Relaxed surfaces of Ba3Si4C6 (P6/mmm)

Miller indices refer to the conventional cell with roughly a = 4.3 Å, c = 15.0 Å. A slab's termination, or an adsorbate's site, needn't be the most stable one. Unless it was free, the lattice is the bulk crystal's, which may come from another functional.

A (0001) slab (3 Ba, 6 C and 4 Si atoms), relaxed in r2SCAN with the first 3 atoms held:
13
Lattice="4.2883 0 0 -2.1441 3.7138 0 0 0 28.2291" pbc="T T F"
Ba 0 0 12.744
Si 2.144 1.238 15.233
Si 0 2.476 15.233
Ba 0 0 7.942
Si 2.144 1.238 10.249
Si 0 2.476 10.249
Ba 0 0 17.571
C 1.429 0 20.346
C 2.859 0 20.346
C -0.715 1.238 20.346
C 0.715 1.238 20.346
C -1.43 2.476 20.346
C 1.43 2.476 20.346
